Relaxed structures from a DFT study of one Mn atom on free-standing monolayer 1T-ZrS2 with one S vacancy in the upper face

They can include metastable forms and reference structures, such as a clean host or a free molecule. Learned potentials proposed many of the starting structures, and made any amorphous part.

A slab (MnS31Zr16, net moment 3 μB), relaxed in r2SCAN+rVV10:
48
Lattice="14.7135 0 0 -7.3568 12.7423 0 0 0 17" pbc="T T F"
S 3.887 2.198 6.617
S 10.944 2.176 6.623
S 7.396 8.277 6.617
S 0.006 2.024 6.811
S 7.388 2.121 6.802
S -1.812 5.293 6.783
S 1.89 5.284 6.793
S 5.58 5.273 6.814
S 9.214 5.284 6.803
S -3.641 8.442 6.787
S 0.044 8.469 6.777
S 3.726 8.464 6.793
S -5.523 11.684 6.751
S -1.775 11.675 6.786
S 1.867 11.666 6.783
S 5.607 11.725 6.811
Zr 2.146 1.195 7.881
Zr 7.395 10.287 7.881
Zr 12.632 1.202 8.013
Zr 0.036 4.22 8.203
Zr -1.784 7.39 8.217
Zr 1.867 7.417 8.211
Zr -3.622 10.586 8.176
Zr 0.065 10.592 8.217
Zr 3.72 10.602 8.203
Zr 5.656 1.036 8.271
Zr 9.198 1.052 8.268
Zr 7.429 4.206 8.298
Zr 3.759 4.284 8.27
Zr 11.045 4.25 8.268
Zr 5.526 7.345 8.27
Zr 9.287 7.326 8.271
S 3.623 0.024 9.551
S 1.891 3.046 9.571
S -1.827 9.55 9.646
S 5.664 9.582 9.571
S 9.147 9.593 9.551
S -1.727 3.137 9.717
S 5.54 3.147 9.711
S -3.623 6.345 9.747
S 0.045 6.335 9.671
S 3.713 6.351 9.733
S 7.401 6.371 9.711
S 1.892 9.536 9.67
S 0.05 12.707 9.746
S 3.776 12.669 9.717
S 9.178 3.196 9.815
Mn 11.076 2.1 10.383

A slab (MnS31Zr16, net moment 1 μB), relaxed in r2SCAN+rVV10:
48
Lattice="14.7135 0 0 -7.3568 12.7423 0 0 0 17" pbc="T T F"
S -5.488 11.663 6.751
S -0.087 2.134 6.897
S 3.815 2.214 6.921
S 7.348 8.331 6.922
S 5.466 11.75 6.897
S 10.883 2.212 7.001
S -1.92 5.306 7.04
S 1.84 5.309 7.007
S -3.707 8.436 6.969
S -0.019 8.505 7.005
S 3.679 8.494 7.007
S -1.803 11.733 6.968
S 1.802 11.752 7.039
S 7.355 2.169 7.105
S 5.516 5.311 7.091
S 9.157 5.289 7.106
Zr 1.891 1.132 8.036
Zr 7.321 10.539 8.038
Zr 12.658 1.186 8.229
Zr -3.666 10.611 8.283
Zr -0.025 4.278 8.423
Zr 1.818 7.445 8.42
Zr -1.868 7.457 8.436
Zr -0.035 10.631 8.435
Zr 3.64 10.624 8.424
Zr 5.471 1.08 8.496
Zr 3.671 4.271 8.515
Zr 5.493 7.429 8.516
Zr 9.156 7.463 8.498
Zr 9.081 1.073 8.574
Zr 7.324 4.266 8.61
Zr 10.968 4.341 8.575
S 3.527 0.004 9.824
S 1.762 3.036 9.763
S 5.608 9.698 9.765
S 9.117 9.687 9.826
S 11.117 0.029 9.852
S 12.89 3.1 9.852
S -0.017 6.364 9.872
S 3.632 6.398 9.93
S -1.916 9.601 9.853
S 1.836 9.574 9.872
S 5.438 3.177 9.991
S 9.171 3.199 10.024
S -3.675 6.435 9.965
S 7.324 6.443 9.992
S -0.053 12.708 9.964
Mn -6.037 11.983 10.249

A slab (MnS31Zr16, net moment 1 μB), relaxed in r2SCAN+rVV10:
48
Lattice="14.7135 0 0 -7.3568 12.7423 0 0 0 17" pbc="T T F"
Mn 5.495 9.498 6.627
S 10.877 2.191 7.235
S 7.383 8.336 7.213
S 3.847 2.223 7.264
S 3.612 8.446 7.326
S 5.564 11.688 7.302
S 0.009 2.051 7.399
S 7.354 2.145 7.446
S -1.86 5.316 7.39
S 1.862 5.306 7.408
S 5.534 5.312 7.43
S 9.175 5.281 7.416
S -3.682 8.505 7.399
S -0.006 8.495 7.391
S -1.841 11.695 7.43
S 1.835 11.679 7.397
S -5.612 11.707 7.471
Zr 2.115 1.234 8.546
Zr 12.607 1.195 8.516
Zr 7.353 10.322 8.686
Zr 0.003 4.264 8.8
Zr -1.842 7.442 8.833
Zr 0.015 10.588 8.828
Zr 3.7 10.609 8.832
Zr 5.6 1.049 8.905
Zr 9.13 1.039 8.88
Zr 7.361 4.268 8.944
Zr 10.993 4.338 8.884
Zr 3.716 4.353 8.912
Zr 5.497 7.418 8.879
Zr 9.178 7.42 8.858
Zr 1.85 7.451 8.865
Zr -3.679 10.606 8.853
S 3.595 0.06 10.213
S 11.13 0.056 10.2
S 1.834 3.095 10.203
S 12.86 3.072 10.165
S 5.506 3.184 10.334
S 9.216 3.171 10.318
S -0.011 6.338 10.273
S -3.68 6.381 10.33
S 7.353 6.375 10.341
S -1.855 9.558 10.289
S 1.839 9.575 10.296
S 5.559 9.608 10.309
S 9.167 9.559 10.27
S 3.661 6.382 10.373
S 0.012 12.721 10.358

A slab (MnS31Zr16, net moment 1 μB), relaxed in r2SCAN+rVV10:
48
Lattice="14.7135 0 0 -7.3568 12.7423 0 0 0 17" pbc="T T F"
Mn -0.002 0.001 6.764
S -0.002 2.217 7.12
S -5.44 11.636 7.122
S 5.436 11.635 7.121
S 3.781 2.185 7.171
S 10.928 2.185 7.17
S 7.355 8.375 7.171
S 7.355 2.148 7.346
S -1.869 5.327 7.302
S 1.865 5.327 7.302
S 5.535 5.299 7.346
S 9.174 5.299 7.345
S -3.681 8.464 7.302
S -0.002 8.496 7.305
S 3.676 8.463 7.302
S -1.813 11.698 7.302
S 1.809 11.698 7.302
Zr 2.002 1.159 8.455
Zr 12.707 1.159 8.455
Zr 7.354 10.428 8.455
Zr -0.002 4.228 8.707
Zr -1.836 7.437 8.748
Zr 1.832 7.437 8.747
Zr -3.698 10.63 8.707
Zr -0.002 10.614 8.748
Zr 3.694 10.63 8.706
Zr 5.554 1.048 8.776
Zr 9.156 1.048 8.775
Zr 7.355 4.248 8.845
Zr 3.682 4.289 8.775
Zr 11.027 4.289 8.775
Zr 5.483 7.409 8.776
Zr 9.226 7.409 8.776
S 3.582 0.037 10.104
S 11.128 0.037 10.103
S 1.821 3.087 10.103
S 12.889 3.087 10.103
S 5.594 9.622 10.103
S 9.115 9.622 10.104
S 5.492 3.173 10.222
S 9.217 3.173 10.222
S -0.002 6.336 10.172
S -3.675 6.375 10.236
S 3.671 6.375 10.236
S 7.355 6.399 10.222
S -1.873 9.576 10.173
S 1.869 9.576 10.172
S -0.002 12.738 10.236

A slab (MnS31Zr16, net moment 1 μB), relaxed in r2SCAN+rVV10:
48
Lattice="14.7135 0 0 -7.3568 12.7423 0 0 0 17" pbc="T T F"
S 5.444 11.641 6.748
S 0.041 2.11 6.894
S 10.855 2.19 6.918
S 7.323 8.308 6.917
S -5.511 11.727 6.893
S 3.787 2.189 6.996
S -1.884 5.285 7.003
S 1.876 5.282 7.034
S 3.662 8.414 6.962
S -3.724 8.471 7.003
S -0.026 8.482 6.998
S -1.847 11.73 7.034
S 1.759 11.711 6.963
S 7.314 2.146 7.1
S 5.513 5.265 7.1
S 9.155 5.288 7.088
Zr 12.778 1.109 8.035
Zr 7.347 10.515 8.033
Zr 2.011 1.164 8.224
Zr 3.62 10.587 8.277
Zr -0.02 4.256 8.419
Zr -1.861 7.423 8.416
Zr 1.824 7.434 8.428
Zr -3.684 10.6 8.419
Zr -0.009 10.609 8.429
Zr 9.197 1.06 8.492
Zr 10.999 4.249 8.512
Zr 5.514 7.438 8.491
Zr 9.177 7.405 8.512
Zr 5.589 1.05 8.57
Zr 7.345 4.243 8.607
Zr 3.702 4.319 8.57
S 3.552 0.006 9.847
S 12.907 3.014 9.76
S 1.78 3.077 9.847
S 1.872 9.578 9.847
S 5.551 9.661 9.819
S 9.061 9.676 9.76
S 3.785 12.722 9.82
S -0.026 6.343 9.867
S -3.676 6.375 9.926
S -1.88 9.552 9.867
S 5.498 3.177 10.02
S 9.231 3.155 9.987
S 3.631 6.412 9.958
S 7.345 6.421 9.987
S 0.009 12.684 9.958
Mn 5.992 11.954 10.252

A slab (MnS31Zr16, net moment 1 μB), relaxed in r2SCAN+rVV10:
48
Lattice="14.7135 0 0 -7.3568 12.7423 0 0 0 17" pbc="T T F"
Mn 3.674 10.635 6.526
S 10.866 2.202 7.341
S 7.325 8.336 7.34
S 3.849 2.239 7.363
S -1.856 5.325 7.426
S -3.689 8.5 7.426
S 5.551 11.717 7.437
S -0.014 2.054 7.477
S 7.363 2.148 7.528
S 1.878 5.338 7.495
S 5.526 5.329 7.527
S 9.151 5.301 7.467
S 0.024 8.527 7.48
S 3.681 8.509 7.501
S -5.6 11.729 7.477
S -1.811 11.727 7.496
S 1.836 11.703 7.501
Zr 2.104 1.233 8.629
Zr 12.604 1.261 8.652
Zr 7.379 10.311 8.651
Zr -0.009 4.273 8.87
Zr 11.002 4.351 8.931
Zr -1.854 7.443 8.863
Zr 9.254 7.378 8.93
Zr -3.676 10.625 8.871
Zr 5.582 1.085 9.011
Zr 9.122 1.124 9.019
Zr 3.715 4.318 9.01
Zr 7.361 4.268 9.008
Zr 1.779 7.432 8.958
Zr 5.519 7.365 9.017
Zr -0.046 10.593 8.96
Zr 3.658 10.625 9.209
S 3.574 0.047 10.287
S 1.812 3.099 10.286
S 12.873 3.13 10.281
S 9.131 9.609 10.281
S 11.143 0.133 10.379
S 9.221 3.215 10.433
S -3.652 6.404 10.4
S -0.038 6.353 10.362
S 3.663 6.41 10.434
S 7.379 6.406 10.433
S -1.889 9.559 10.363
S 5.671 9.61 10.378
S 0.01 12.736 10.436
S 5.509 3.199 10.457
S 1.78 9.54 10.474

A slab (MnS31Zr16, net moment 1 μB), relaxed in r2SCAN+rVV10:
48
Lattice="14.7135 0 0 -7.3568 12.7423 0 0 0 17" pbc="T T F"
Mn 10.971 0.013 6.628
S 10.908 2.226 7.213
S 7.334 8.325 7.229
S 3.846 2.222 7.261
S 1.763 11.649 7.325
S 5.546 11.719 7.302
S 7.366 2.138 7.427
S -1.833 5.303 7.397
S 1.849 5.301 7.426
S 5.533 5.298 7.441
S 9.159 5.306 7.411
S -3.683 8.476 7.388
S -0.005 8.492 7.387
S 3.673 8.494 7.393
S -5.579 11.727 7.396
S -1.833 11.703 7.405
S -0.026 2.031 7.469
Zr 2.125 1.217 8.544
Zr 7.338 10.321 8.512
Zr 12.615 1.209 8.687
Zr -1.835 7.428 8.831
Zr 1.817 7.462 8.823
Zr -3.664 10.616 8.798
Zr 3.678 10.641 8.831
Zr 5.626 1.044 8.908
Zr 9.17 1.051 8.879
Zr 7.376 4.241 8.941
Zr 11.014 4.24 8.855
Zr -0.013 4.255 8.85
Zr 3.708 4.327 8.901
Zr 5.464 7.388 8.876
Zr 9.252 7.352 8.879
Zr 0.019 10.621 8.863
S 3.595 0.042 10.201
S 1.849 3.085 10.21
S 5.613 9.612 10.196
S 9.089 9.602 10.162
S 11.099 0.011 10.307
S 5.509 3.178 10.33
S 9.197 3.184 10.338
S 12.859 3.163 10.269
S -3.673 6.367 10.327
S -0.007 6.359 10.286
S 7.353 6.397 10.314
S 1.853 9.548 10.293
S -1.875 9.565 10.271
S 3.665 6.394 10.353
S -0.003 12.722 10.372

A slab (MnS31Zr16, net moment 1 μB), relaxed in r2SCAN+rVV10:
48
Lattice="14.7135 0 0 -7.3568 12.7423 0 0 0 17" pbc="T T F"
Mn 12.833 1.086 6.46
S 3.817 2.22 7.332
S 7.343 8.326 7.332
S -3.683 8.467 7.441
S -0.003 8.496 7.45
S -1.817 11.698 7.441
S 7.394 2.136 7.522
S 10.99 2.15 7.487
S -1.848 5.273 7.534
S 1.823 5.297 7.519
S 5.532 5.301 7.53
S 9.204 5.271 7.523
S 3.681 8.515 7.519
S -5.602 11.729 7.469
S 1.866 11.706 7.533
S -0.081 2.054 7.598
S 5.538 11.785 7.599
Zr 2.136 1.192 8.657
Zr 7.392 10.296 8.657
Zr -3.663 10.609 8.844
Zr 1.828 7.44 8.907
Zr -1.844 7.455 8.904
Zr -0.022 10.611 8.903
Zr 5.619 1.055 8.958
Zr 7.37 4.24 9.023
Zr -0.009 4.317 9.013
Zr 3.712 4.314 8.984
Zr 9.253 7.349 8.958
Zr 5.477 7.37 8.984
Zr 3.614 10.592 9.013
Zr 9.119 1.032 9.056
Zr 11.022 4.328 9.057
Zr 12.587 1.227 9.165
S 3.608 0.026 10.277
S 1.84 3.068 10.302
S -1.88 9.58 10.338
S 5.62 9.615 10.302
S 9.138 9.604 10.277
S 5.506 3.168 10.417
S -0.01 6.407 10.408
S 7.366 6.389 10.418
S 1.803 9.548 10.408
S 9.186 3.191 10.452
S -1.818 3.262 10.54
S -3.657 6.425 10.475
S 3.663 6.38 10.455
S -0.036 12.697 10.475
S 3.623 12.686 10.54

A slab (MnS31Zr16, net moment 1 μB), relaxed in r2SCAN+rVV10:
48
Lattice="14.7135 0 0 -7.3568 12.7423 0 0 0 17" pbc="T T F"
S -0.003 2.215 6.749
S 3.821 2.255 6.918
S 10.886 2.255 6.918
S -5.556 11.658 6.899
S 5.549 11.657 6.898
S -1.907 5.371 6.965
S 1.9 5.371 6.966
S 7.353 8.377 7
S -3.725 8.485 7.037
S -0.003 8.531 7.003
S 3.719 8.485 7.038
S -1.842 11.738 7.006
S 1.836 11.738 7.006
S 7.354 2.178 7.088
S 5.552 5.343 7.103
S 9.155 5.343 7.102
Zr 1.923 1.13 8.036
Zr 12.784 1.13 8.035
Zr 7.353 10.426 8.23
Zr -0.003 4.321 8.28
Zr -1.837 7.454 8.432
Zr 1.83 7.454 8.432
Zr -3.667 10.64 8.425
Zr 3.66 10.64 8.425
Zr -0.003 10.651 8.421
Zr 5.531 1.098 8.511
Zr 9.176 1.098 8.511
Zr 3.67 4.254 8.494
Zr 11.036 4.254 8.494
Zr 7.353 4.266 8.608
Zr 5.466 7.385 8.572
Zr 9.24 7.385 8.572
S 3.508 0.066 9.763
S 11.2 0.067 9.763
S -1.77 3.111 9.822
S 1.763 3.11 9.822
S -0.003 6.339 9.85
S 7.353 0.005 9.928
S -1.856 9.602 9.872
S 1.85 9.602 9.872
S 5.58 9.669 9.852
S 9.126 9.669 9.852
S 5.468 3.178 9.988
S 9.239 3.178 9.988
S -3.625 6.399 9.96
S 3.618 6.399 9.961
S 7.354 6.399 10.022
Mn -0.004 1.582 10.25

A slab (MnS31Zr16, net moment 3 μB), relaxed in r2SCAN+rVV10:
48
Lattice="14.7135 0 0 -7.3568 12.7423 0 0 0 17" pbc="T T F"
S -0.384 2.349 6.298
S 10.731 2.225 6.641
S 1.818 5.377 6.661
S -2.137 5.452 6.762
S -0.099 8.524 6.859
S 3.721 8.48 6.916
S 1.814 11.607 6.888
S 7.294 2.139 7.039
S 5.504 5.311 7.009
S 5.755 11.604 7.045
S 8.972 5.356 7.081
S 7.361 8.482 7.117
S 3.715 1.899 7.238
S -3.871 8.696 7.285
S -2.074 11.526 7.251
Mn 1.379 1.642 7.533
Zr 12.587 1.262 7.782
Zr -0.164 4.353 7.939
Zr 3.497 4.286 8.241
Zr 1.764 7.437 8.221
Zr 10.868 4.288 8.321
Zr -1.928 7.443 8.323
Zr 3.657 10.622 8.317
Zr 9.105 0.985 8.355
Zr 0.013 10.559 8.41
Zr 5.394 7.312 8.487
Zr 5.765 0.83 8.582
Zr 7.192 4.137 8.587
Zr 7.275 10.353 8.63
S -5.723 12.314 8.597
Zr 9.133 7.348 8.664
Zr -3.631 10.6 9.082
S 12.848 3.06 9.458
S 1.461 3.219 9.509
S 11.178 0.09 9.582
S -0.061 6.297 9.607
Zr 3.145 1.43 9.719
S 9.178 3.123 9.836
S 3.504 6.298 9.814
S 1.898 9.466 9.767
S 5.225 3.061 9.917
S 11.053 6.254 9.903
S 7.191 6.299 10.003
S -1.665 9.36 10.021
S 5.414 9.544 9.958
S 0.286 12.563 10.002
S 9.082 9.411 10.2
S -2.864 12.374 10.702
